Relaxed structures: P-3m1 TiTe2(0001) on R-3 ScCl3(0001)

3 cells of TiTe2(0001) on 1 of ScCl3(0001), with [1-100] along [1-210]; the film is strained by −3.1% and −3.1% in the plane and +3.7% along its normal. The learned potential PET-MAD placed the film on the substrate, for up to three pairs of terminations. DFT then relaxed up to 6 Å on each side of the interface, with the rest of the substrate held and the rest of the film rigid, and the same atoms of each slab alone.

The interface (24 Cl, 8 Sc, 12 Te and 6 Ti atoms), relaxed in r2SCAN+rVV10:
50
Lattice="6.3481 0 0 -3.174 5.4976 0 0 0 48" pbc="T T F"
Cl 4.307 0.133 6.989
Cl 1.132 1.699 6.988
Cl 4.08 3.667 6.989
Sc 6.345 0.001 8.406
Sc 3.17 1.834 8.407
Cl 2.043 0.128 9.817
Cl 5.213 1.708 9.82
Cl 2.257 3.662 9.818
Cl 0.92 1.835 12.888
Cl -2.046 3.783 12.888
Cl 1.125 5.378 12.888
Sc 0 0 14.302
Sc 0 3.665 14.303
Cl -0.92 1.831 15.716
Cl 2.049 3.785 15.716
Cl -1.129 5.379 15.716
Cl 4.094 0.002 18.758
Cl 1.128 1.951 18.758
Cl 4.299 3.545 18.758
Sc 3.174 1.833 20.172
Sc 0 3.665 20.171
Cl -1.125 1.953 21.585
Cl 2.046 3.547 21.585
Cl -0.92 5.496 21.585
Cl 4.303 0.109 24.606
Cl 1.125 1.7 24.607
Cl 4.094 3.656 24.607
Sc 3.174 1.821 26.015
Sc 3.173 5.486 26.019
Cl 2.049 0.106 27.423
Cl 5.22 1.702 27.425
Cl 2.251 3.652 27.424
Te 1.048 1.807 30.724
Te 4.23 3.635 30.724
Te 1.048 5.463 30.724
Ti 3.162 1.81 32.481
Ti -0.013 3.643 32.491
Ti 3.161 5.475 32.482
Te 5.287 1.81 34.233
Te 2.116 3.644 34.233
Te -1.061 5.479 34.233
Te 1.059 1.823 37.565
Te 4.233 3.655 37.565
Te 1.059 5.488 37.565
Ti 3.168 1.826 39.323
Ti -0.006 3.658 39.323
Ti 3.168 5.491 39.323
Te 5.291 1.822 41.089
Te 2.117 3.655 41.089
Te -1.058 5.487 41.089

The strained slab of P-3m1 TiTe2(0001) alone (12 Te and 6 Ti atoms), relaxed in r2SCAN+rVV10:
18
Lattice="6.3481 0 0 -3.174 5.4976 0 0 0 24" pbc="T T F"
Te 1.048 1.807 6.823
Te 4.222 3.64 6.823
Te 1.048 5.473 6.823
Ti 3.16 1.816 8.589
Ti -0.014 3.649 8.588
Ti 3.16 5.481 8.588
Te 5.285 1.818 10.333
Te 2.111 3.651 10.333
Te -1.063 5.483 10.333
Te 1.056 1.817 13.63
Te 4.23 3.65 13.63
Te 1.056 5.483 13.63
Ti 3.165 1.82 15.388
Ti -0.009 3.653 15.388
Ti 3.165 5.486 15.388
Te 5.287 1.817 17.154
Te 2.113 3.65 17.154
Te -1.061 5.482 17.154
